Relaxed surfaces of SrKVNbO6 (Fddd)

Miller indices refer to the conventional cell with roughly a = 11.1 Å, b = 11.1 Å, c = 15.7 Å. A slab's termination, or an adsorbate's site, needn't be the most stable one. Unless it was free, the lattice is the bulk crystal's, which may come from another functional.

A (101) slab (16 K, 16 Nb, 96 O, 16 Sr and 16 V atoms, net moment 2 μB), relaxed in r2SCAN with the first 96 atoms held:
160
Lattice="9.5927 0 0 0 11.1198 0 0 0 33.7004" pbc="T T F"
Sr 4.757 5.601 12.22
Sr 9.553 8.299 12.22
O 2.369 1.37 12.34
O 7.165 1.41 12.34
O 4.793 2.789 12.34
O 2.348 4.17 12.323
O 7.144 4.17 12.323
O 9.495 5.551 12.307
O 7.124 6.93 12.307
O 2.327 6.97 12.307
O 4.699 8.349 12.307
O 2.348 9.73 12.323
O 7.144 9.73 12.323
O 9.59 11.111 12.34
Sr 4.736 0.041 12.427
Sr 9.532 2.739 12.427
Nb 1.501 5.561 13.429
Nb 6.297 8.339 13.429
V 6.394 2.816 13.472
V 1.598 11.083 13.472
K 7.927 0.041 14.587
O 0.733 1.39 14.587
O 5.529 1.39 14.587
K 3.131 2.739 14.587
O 7.927 2.8 14.587
O 0.708 4.155 14.589
O 5.554 4.155 14.584
K 7.927 5.543 14.587
O 3.131 5.559 14.587
O 0.733 6.95 14.587
O 5.529 6.95 14.587
O 7.927 8.341 14.587
K 3.131 8.357 14.587
O 0.757 9.745 14.584
O 5.504 9.745 14.589
O 3.131 11.1 14.587
V 9.46 2.816 15.702
Nb 4.761 5.561 15.744
Nb 9.557 8.339 15.744
V 4.664 11.083 15.702
Sr 1.526 0.041 16.747
Sr 6.322 2.739 16.747
O 3.893 1.37 16.834
O 8.689 1.41 16.834
O 1.468 2.789 16.833
O 6.264 11.111 16.833
O 3.914 4.17 16.85
O 8.71 4.17 16.85
O 6.359 5.551 16.867
O 8.731 6.93 16.866
O 3.934 6.97 16.866
O 1.563 8.349 16.867
O 3.914 9.73 16.85
O 8.71 9.73 16.85
Sr 1.505 5.601 16.954
Sr 6.301 8.299 16.954
Nb 7.863 0.001 17.956
Nb 3.066 2.779 17.956
V 7.959 5.523 17.998
V 3.163 8.376 17.998
O 9.493 -0.001 19.114
O 2.298 1.39 19.114
O 7.094 1.39 19.114
O 4.696 2.781 19.114
K 9.493 2.797 19.114
O 2.273 4.185 19.116
O 7.119 4.185 19.111
O 9.493 5.54 19.114
K 4.696 5.6 19.114
O 2.298 6.95 19.114
O 7.094 6.95 19.114
K 9.493 8.299 19.114
O 4.696 8.36 19.114
O 2.323 9.714 19.111
O 7.07 9.714 19.116
K 4.696 11.103 19.114
V 1.433 5.523 20.229
V 6.229 8.376 20.229
Nb 1.53 0.001 20.271
Nb 6.326 2.779 20.271
Sr 7.888 5.601 21.273
Sr 3.091 8.299 21.273
O 0.703 1.41 21.393
O 5.5 1.37 21.393
O 7.924 2.789 21.394
O 0.683 4.17 21.377
O 5.479 4.17 21.377
O 3.034 5.551 21.36
O 0.662 6.93 21.361
O 5.458 6.97 21.361
O 7.83 8.349 21.36
O 0.683 9.73 21.377
O 5.479 9.73 21.377
O 3.128 11.111 21.394
Sr 7.866 0.041 21.48
Sr 3.07 2.739 21.48
Sr 3.629 8.923 7.309
O 9.445 3.798 7.546
O 0.689 1.073 7.697
O 5.828 9.86 7.686
O 3.549 0.105 7.79
O 6.075 1.819 7.754
Sr 7.758 5.282 7.827
O 4.549 6.552 7.78
O 1.112 9.031 7.758
Nb 5.256 0.35 8.401
Nb 0.187 2.391 8.682
O 8.801 7.195 8.679
V 0.192 8.534 9.028
V 4.804 5.487 9.057
K 1.435 5.437 9.723
K 6.418 8.434 9.742
K 1.883 11.028 9.722
O 3.727 8.89 9.89
O 1.59 2.763 9.971
O 8.856 9.704 9.982
O 4.107 1.387 10.14
O 8.659 1.527 10.063
K 6.375 2.818 10.099
O 3.883 4.353 10.081
O 8.622 4.481 10.074
O 6.333 5.683 10.061
O 1.321 8.025 10.25
O 6.311 11.07 10.19
Nb 7.934 0.085 11.165
Nb 3.207 2.642 11.154
V 7.834 5.384 11.301
V 3.043 8.427 11.347
V 9.516 2.955 22.423
V 4.737 10.939 22.378
Nb 4.644 5.64 22.451
Nb 9.454 8.254 22.456
K 1.387 5.499 23.622
O 6.263 5.493 23.626
K 6.189 8.402 23.592
O 1.495 8.473 23.613
O 6.356 0.064 23.683
O 1.624 2.636 23.669
O 8.798 4.043 23.69
O 3.846 4.129 23.691
O 8.733 6.921 23.685
O 3.911 7.017 23.68
O 4.005 10.073 23.704
K 6.299 2.862 23.777
O 8.645 9.772 23.753
K 1.582 11.093 23.754
O 8.757 1.38 23.959
V 7.878 0.011 24.504
V 2.969 3.001 24.713
O 3.938 1.623 24.91
Nb 7.572 5.928 24.963
Nb 2.766 7.966 24.981
Sr 9.451 3.005 25.79
O 1.911 6.715 25.84
O 6.807 7.267 25.803
Sr 4.933 10.8 25.889
O 7.528 0.073 26.129
O 2.251 3.508 26.113
O 7.901 4.65 26.227
O 3.308 9.185 26.226

A (012) slab (16 K, 16 Nb, 96 O, 16 Sr and 16 V atoms), relaxed in r2SCAN with the first 48 atoms held:
160
Lattice="11.1229 0 0 5.5501 13.5872 0 0 0 28.4057" pbc="T T F"
O 4.196 4.6 12.629
O 6.96 4.598 12.605
O 9.725 4.596 12.581
O 12.522 4.598 12.605
O 6.938 11.415 12.599
O 9.735 11.391 12.605
O 12.532 11.368 12.612
O 15.297 11.391 12.605
Sr 11.219 9.128 13.338
V 5.544 12.531 13.337
O 2.806 2.318 13.449
K 11.134 2.305 13.381
K 5.573 2.353 13.414
O 8.34 2.374 13.37
V 5.59 5.673 13.429
Nb 11.13 5.763 13.366
Sr 5.477 9.069 13.423
O 8.348 9.133 13.405
O 13.909 9.148 13.415
Nb 11.128 12.503 13.443
O 1.405 0.079 14.203
O 4.184 0.08 14.236
O 6.966 0.079 14.203
O 9.748 0.078 14.17
O 6.959 6.842 14.213
O 4.18 6.873 14.203
O 9.741 6.873 14.203
O 12.523 6.904 14.193
Nb 8.355 1.243 14.963
O 5.573 4.597 14.99
O 11.134 4.613 15.001
Sr 2.883 4.677 14.983
Nb 8.353 7.983 15.039
V 13.892 8.073 14.977
O 5.553 11.428 14.957
K 8.348 11.44 15.025
O 11.142 11.372 15.036
K 13.909 11.393 14.992
V 2.815 1.215 15.068
Sr 8.263 4.618 15.067
O 1.421 2.331 15.807
O 4.185 2.354 15.8
O 6.95 2.378 15.794
O 9.747 2.354 15.8
O 4.163 9.146 15.776
O 6.96 9.148 15.8
O 9.757 9.15 15.824
O 12.522 9.148 15.8
K 6.991 2.861 6.691
O 8.412 0.867 6.752
O 2.725 5.037 7.165
O 14.051 11.6 7.486
K 2.73 2.479 8.15
Nb 14.007 13.31 8.109
O 5.493 9.144 8.601
O 5.476 2.657 8.729
Nb 2.843 5.863 8.721
O 10.916 9.132 8.699
Sr 13.928 9.572 8.683
O 11.191 2.622 8.758
Sr 8.416 9.24 8.765
O 4.234 0.1 9.039
V 8.479 5.864 8.953
V 8.278 12.854 8.978
O 4.548 6.551 9.123
O 7.233 7.005 9.07
O 12.745 7.217 9.084
O 6.942 0.082 9.237
O 9.969 6.61 9.159
O 1.315 0.177 9.265
O 9.796 0.168 9.379
V 11.062 1.496 9.945
Nb 5.649 1.343 10.024
O 8.278 4.572 10.041
O 2.633 4.573 10.07
Nb 5.502 8.099 10.129
V 11.257 8.216 10.098
O 8.342 11.363 10.061
K 5.464 11.516 10.079
K 11.221 11.475 10.108
Sr 11.055 4.526 10.419
O 13.9 11.294 10.38
Sr 5.626 4.564 10.457
O 6.965 9.114 10.93
O 4.131 2.313 10.984
O 6.941 2.282 11.013
O 9.712 2.381 11.009
O 4.132 9.054 10.966
O 9.695 9.105 10.992
O 12.472 9.134 11.023
O 1.382 2.303 11.065
O 5.489 0.024 11.732
Sr 8.462 0.123 11.659
O 5.624 6.796 11.685
O 11.159 6.814 11.695
Nb 8.34 10.271 11.849
Nb 2.789 3.372 11.873
V 8.334 3.437 11.853
K 8.331 6.857 11.887
K 13.934 6.922 11.908
V 13.957 10.409 11.888
O 5.55 13.522 11.9
Sr 2.683 0.111 12.048
Sr 5.674 13.57 16.387
O 2.82 0.205 16.488
V 5.593 3.519 16.472
Sr 11.033 13.578 16.513
Nb 11.157 3.505 16.557
O 8.388 6.828 16.591
K 5.55 6.861 16.595
K 11.15 6.877 16.573
O 13.859 6.901 16.582
V 11.138 10.244 16.579
O 8.313 0.177 16.65
Nb 5.569 10.276 16.678
O 15.342 11.561 17.348
O 6.908 4.522 17.371
O 4.231 4.634 17.436
O 12.515 4.596 17.44
O 7.008 11.436 17.352
O 9.797 11.357 17.381
O 12.504 11.475 17.44
O 9.777 4.542 17.454
Sr 13.918 9.056 18.052
K 2.844 2.265 18.195
K 8.37 2.295 18.233
O 11.183 2.252 18.23
Sr 8.274 9.003 18.18
O 5.53 9.22 18.223
O 5.608 2.24 18.255
Nb 2.901 5.669 18.317
O 11.145 9.114 18.328
V 8.274 5.551 18.359
V 8.402 12.203 18.422
Nb 13.887 12.354 18.38
O 7.008 6.893 18.926
O 1.447 0.002 19.104
O 9.658 6.861 19.124
O 3.966 7.107 19.097
O 9.733 13.482 19.11
O 12.398 6.759 19.192
O 9.821 0.079 19.256
O 7.118 0.008 19.455
V 11.241 1.022 19.48
V 11.051 7.815 19.492
Nb 5.556 1.016 19.644
O 14.01 11.065 19.642
O 2.768 4.513 19.743
O 8.309 4.548 19.688
O 8.374 11.132 19.658
Sr 11.26 4.386 19.805
Sr 5.569 4.282 20.006
Nb 5.652 7.571 20.098
K 11.166 11.046 20.309
K 5.589 11.341 20.344
O 11.321 1.961 20.838
O 11.032 8.466 20.982
O 6.093 9.024 21.004
O 5.397 2.079 21.074
O 5.558 6.235 21.285
